Relaxed surfaces of Al2Si4O11 (P-1)

Miller indices refer to the conventional cell with roughly a = 5.2 Å, b = 5.2 Å, c = 9.5 Å, alpha = 86.0°, beta = 79.8°, gamma = 61.4°. A slab's termination, or an adsorbate's site, needn't be the most stable one. Unless it was free, the lattice is the bulk crystal's, which may come from another functional.

A (001) slab (4 Al, 22 O and 8 Si atoms), relaxed in r2SCAN+D4:
34
Lattice="5.1818 0 0 2.4851 4.5534 0 0 0 29.9319" pbc="T T F"
O 3.638 0.717 6.953
O 2.525 3.133 6.952
O 5.122 2.853 7.351
Si 3.676 2.199 7.601
Si 6.388 3.811 7.6
O 3.333 2.072 9.193
O 6.663 4.051 9.193
Al 3.171 0.676 10.346
Al 2.781 3.523 10.348
O 4.217 4.378 10.348
O 4.467 0.144 11.505
O 2.62 2.125 11.498
Si 4.737 0.391 13.098
Si 2.269 1.998 13.087
O 0.806 1.377 13.33
O 3.401 1.043 13.738
O 2.331 3.482 13.733
O 5.381 0.547 16.199
O 4.311 2.987 16.194
O 1.725 2.653 16.602
Si 5.443 2.032 16.845
Si 2.975 3.639 16.834
O 5.092 1.904 18.434
O 3.245 3.886 18.427
Al 4.931 0.507 19.584
Al 4.541 3.354 19.586
O 5.98 4.205 19.584
O 4.379 1.958 20.739
O 3.534 4.532 20.739
Si 1.324 0.219 22.332
Si 4.036 1.831 22.331
O 2.59 1.177 22.581
O 5.187 0.897 22.98
O 4.074 3.313 22.979
